Relaxed structures: Pm-3m Ba3SnO(100) on Fm-3m CaO(100)

2 cells of Ba3SnO(100) on 5 of CaO(100), with [01-1] along [01-3]; the film is strained by −1.5% and −1.5% in the plane and +1.2% along its normal. The learned potential PET-MAD placed the film on the substrate, for up to three pairs of terminations. DFT then relaxed up to 6 Å on each side of the interface, with the rest of the substrate held and the rest of the film rigid, and the same atoms of each slab alone.

The interface (18 Ba, 40 Ca, 46 O and 6 Sn atoms), relaxed in r2SCAN+rVV10:
110
Lattice="3.3892 6.7783 0 -6.7783 3.3892 0 0 0 48" pbc="T T F"
Ca -1.694 1.692 7.183
O -3.39 3.386 7.214
O -0.001 3.386 7.214
Ca -5.083 5.081 7.183
Ca -1.694 5.081 7.183
Ca 1.696 5.081 7.183
O -3.39 6.775 7.214
O -0.001 6.775 7.214
O 3.389 6.775 7.214
Ca -1.694 8.47 7.183
Ca -6.778 3.388 9.549
Ca -3.389 3.388 9.549
Ca 0.001 3.388 9.549
Ca -3.389 6.777 9.549
Ca 0.001 6.777 9.549
O -1.695 1.694 9.559
O -5.085 5.084 9.559
O -1.695 5.084 9.559
O 1.694 5.084 9.559
O -1.695 8.473 9.559
O 0 0 11.941
Ca -1.695 1.695 11.941
O -3.389 3.389 11.941
O 0 3.389 11.941
Ca -5.084 5.084 11.941
Ca -1.695 5.084 11.941
Ca 1.695 5.084 11.941
O -3.389 6.778 11.941
O 0 6.778 11.941
Ca -1.695 8.473 11.941
Ca 0 0 14.337
O -1.695 1.695 14.337
Ca -3.389 3.389 14.337
Ca 0 3.389 14.337
O -5.084 5.084 14.337
O -1.695 5.084 14.337
O 1.695 5.084 14.337
Ca -3.389 6.778 14.337
Ca 0 6.778 14.337
O -1.695 8.473 14.337
O 0 0 16.734
Ca -1.695 1.695 16.734
O -3.389 3.389 16.734
O 0 3.389 16.734
Ca -5.084 5.084 16.734
Ca -1.695 5.084 16.734
Ca 1.695 5.084 16.734
O -3.389 6.778 16.734
O 0 6.778 16.734
Ca -1.695 8.473 16.734
Ca 0 0 19.13
O -1.695 1.695 19.13
Ca -3.389 3.389 19.13
Ca 0 3.389 19.13
O -5.084 5.084 19.13
O -1.695 5.084 19.13
O 1.695 5.084 19.13
Ca -3.389 6.778 19.13
Ca 0 6.778 19.13
O -1.695 8.473 19.13
Ca -1.702 1.669 21.477
O -3.399 3.394 21.491
O 0.013 3.389 21.497
Ca -5.082 5.087 21.512
Ca -1.684 5.115 21.485
O -0.001 6.782 21.537
Ca 1.705 5.075 21.565
O -3.382 6.812 21.563
Ca -1.709 8.485 21.562
O -3.398 10.138 21.56
O -1.742 1.705 23.733
Ca -0.061 3.312 23.794
Ca -3.321 3.464 23.777
O -5.079 5.08 23.806
O -1.642 5.08 23.75
Ca -0.005 6.793 23.928
Ca -0.036 0.067 24.013
Ca -3.358 6.716 24.038
O 1.629 5.013 24.101
O -1.635 8.566 24.087
Ba -4.497 2.427 26.764
Ba 1.038 4.52 26.763
Sn -0.902 0.958 27.32
Sn -2.562 6.013 27.357
Ba -1.732 3.481 29.688
Ba -5.124 5.177 29.697
Ba -0.034 6.872 29.787
O -4.296 2.628 29.865
O 0.833 4.337 29.871
Ba -3.427 8.566 29.898
Sn -0.884 0.942 32.545
Ba -4.275 2.637 32.544
Ba 0.809 4.331 32.544
Sn -2.578 6.026 32.545
O -4.276 2.637 35.296
Ba -1.733 3.482 35.297
O 0.808 4.332 35.296
Ba -5.123 5.179 35.296
Ba -0.039 6.874 35.296
Ba -3.428 8.566 35.297
Ba -4.28 2.631 38.045
Ba 0.803 4.325 38.045
Sn -0.888 0.939 38.224
Sn -2.583 6.023 38.224
O -4.279 2.63 40.614
O 0.805 4.325 40.614
Ba -1.742 3.479 40.811
Ba -5.128 5.176 40.811
Ba -0.044 6.87 40.811
Ba -3.437 8.563 40.811

The strained slab of Pm-3m Ba3SnO(100) alone (18 Ba, 6 O and 6 Sn atoms), relaxed in r2SCAN+rVV10:
30
Lattice="3.3892 6.7783 0 -6.7783 3.3892 0 0 0 28" pbc="T T F"
Ba -4.267 2.662 7.111
Ba 0.817 4.357 7.11
Sn -0.878 0.968 7.614
Sn -2.573 6.052 7.614
O -4.267 2.662 9.887
O 0.817 4.357 9.887
Ba -1.724 3.51 9.969
Ba -5.114 5.204 9.969
Ba -0.029 6.899 9.969
Ba -3.419 8.593 9.97
Sn -0.874 0.967 12.723
Ba -4.265 2.661 12.722
Ba 0.819 4.356 12.722
Sn -2.568 6.051 12.723
O -4.266 2.662 15.474
Ba -1.723 3.507 15.474
O 0.818 4.356 15.474
Ba -5.113 5.204 15.473
Ba -0.029 6.899 15.473
Ba -3.417 8.591 15.474
Ba -4.27 2.655 18.223
Ba 0.814 4.35 18.223
Sn -0.878 0.964 18.402
Sn -2.573 6.048 18.402
O -4.269 2.655 20.792
O 0.815 4.349 20.792
Ba -1.732 3.504 20.989
Ba -5.117 5.2 20.989
Ba -0.034 6.895 20.989
Ba -3.427 8.588 20.989

The interface (18 Ba, 40 Ca, 46 O and 6 Sn atoms), relaxed in r2SCAN+rVV10:
110
Lattice="3.3892 6.7783 0 -6.7783 3.3892 0 0 0 48" pbc="T T F"
Ca -1.694 1.692 7.178
O -3.39 3.386 7.209
O -0.001 3.386 7.209
Ca -5.083 5.081 7.178
Ca -1.694 5.081 7.178
Ca 1.696 5.081 7.178
O -3.39 6.775 7.209
O -0.001 6.775 7.209
O 3.389 6.775 7.209
Ca -1.694 8.47 7.178
Ca -6.778 3.388 9.544
Ca -3.389 3.388 9.544
Ca 0.001 3.388 9.544
Ca -3.389 6.777 9.544
Ca 0.001 6.777 9.544
O -1.695 1.694 9.554
O -5.085 5.084 9.554
O -1.695 5.084 9.554
O 1.694 5.084 9.554
O -1.695 8.473 9.554
O 0 0 11.936
Ca -1.695 1.695 11.936
O -3.389 3.389 11.936
O 0 3.389 11.936
Ca -5.084 5.084 11.936
Ca -1.695 5.084 11.936
Ca 1.695 5.084 11.936
O -3.389 6.778 11.936
O 0 6.778 11.936
Ca -1.695 8.473 11.936
Ca 0 0 14.332
O -1.695 1.695 14.332
Ca -3.389 3.389 14.332
Ca 0 3.389 14.332
O -5.084 5.084 14.332
O -1.695 5.084 14.332
O 1.695 5.084 14.332
Ca -3.389 6.778 14.332
Ca 0 6.778 14.332
O -1.695 8.473 14.332
O 0 0 16.729
Ca -1.695 1.695 16.729
O -3.389 3.389 16.729
O 0 3.389 16.729
Ca -5.084 5.084 16.729
Ca -1.695 5.084 16.729
Ca 1.695 5.084 16.729
O -3.389 6.778 16.729
O 0 6.778 16.729
Ca -1.695 8.473 16.729
Ca 0 0 19.126
O -1.695 1.695 19.126
Ca -3.389 3.389 19.126
Ca 0 3.389 19.126
O -5.084 5.084 19.126
O -1.695 5.084 19.126
O 1.695 5.084 19.126
Ca -3.389 6.778 19.126
Ca 0 6.778 19.126
O -1.695 8.473 19.126
O -0.001 0 21.517
Ca -1.664 1.674 21.523
O -3.393 3.368 21.519
O 0.02 3.385 21.519
Ca -5.104 5.053 21.523
Ca -1.695 5.083 21.477
Ca 1.714 5.114 21.522
O -3.411 6.781 21.518
O 0.003 6.799 21.519
Ca -1.726 8.492 21.523
Ca -3.363 3.369 23.817
Ca 0.02 3.416 23.817
O -1.695 5.083 23.757
Ca -3.409 6.75 23.817
Ca -0.029 6.798 23.817
O -1.662 1.743 23.938
O -5.035 5.049 23.936
O 1.644 5.116 23.934
O -1.73 8.423 23.934
Ca 3.388 6.775 24.201
O 3.385 6.773 26.669
Ba -1.291 2.4 26.893
Ba -4.378 4.67 26.896
Ba 0.975 5.489 26.904
Ba -2.11 7.755 26.903
O -1.701 5.077 27.113
Sn 1.688 3.381 29.673
Ba -1.703 5.072 29.678
Ba 3.384 6.772 29.654
Sn -0.005 8.463 29.672
Ba -0.853 2.533 32.421
Ba -4.242 4.225 32.422
O -1.701 5.075 32.422
Ba 0.842 5.92 32.422
O 3.383 6.769 32.422
Ba -2.548 7.617 32.421
Ba -1.7 5.074 35.173
Sn -5.087 6.769 35.174
Ba 3.384 6.769 35.173
Sn -0.003 8.464 35.174
Ba -0.852 2.539 37.913
Ba -4.244 4.23 37.909
Ba 0.84 5.925 37.909
Ba -2.546 7.623 37.913
O -1.705 5.077 38.062
O 3.379 6.772 38.062
Sn 1.687 3.383 40.388
Sn -0.007 8.467 40.388
Ba -1.707 5.075 40.859
Ba 3.377 6.769 40.859

The strained slab of Pm-3m Ba3SnO(100) alone (18 Ba, 6 O and 6 Sn atoms), relaxed in r2SCAN+rVV10:
30
Lattice="3.3892 6.7783 0 -6.7783 3.3892 0 0 0 28" pbc="T T F"
Ba -0.851 2.527 6.99
Ba -4.24 4.221 6.993
Ba 0.844 5.916 6.993
Ba -2.546 7.611 6.99
O -1.699 5.065 7.211
O -3.393 10.149 7.211
Sn -5.086 6.763 9.659
Sn -0.002 8.457 9.659
Ba -1.697 5.068 9.782
Ba -3.392 10.152 9.782
Ba -0.848 2.529 12.539
Ba -4.237 4.221 12.54
O -1.696 5.07 12.54
Ba 0.847 5.915 12.54
Ba -2.543 7.613 12.539
O -3.39 10.154 12.54
Ba -1.695 5.07 15.291
Sn -5.082 6.765 15.292
Sn 0.002 8.459 15.292
Ba -3.39 10.154 15.291
Ba -0.847 2.535 18.031
Ba -4.239 4.226 18.027
Ba 0.845 5.92 18.027
Ba -2.542 7.619 18.031
O -1.7 5.073 18.18
O 3.384 6.767 18.18
Sn -5.086 6.768 20.506
Sn -0.003 8.463 20.506
Ba -1.702 5.07 20.977
Ba 3.382 6.765 20.977
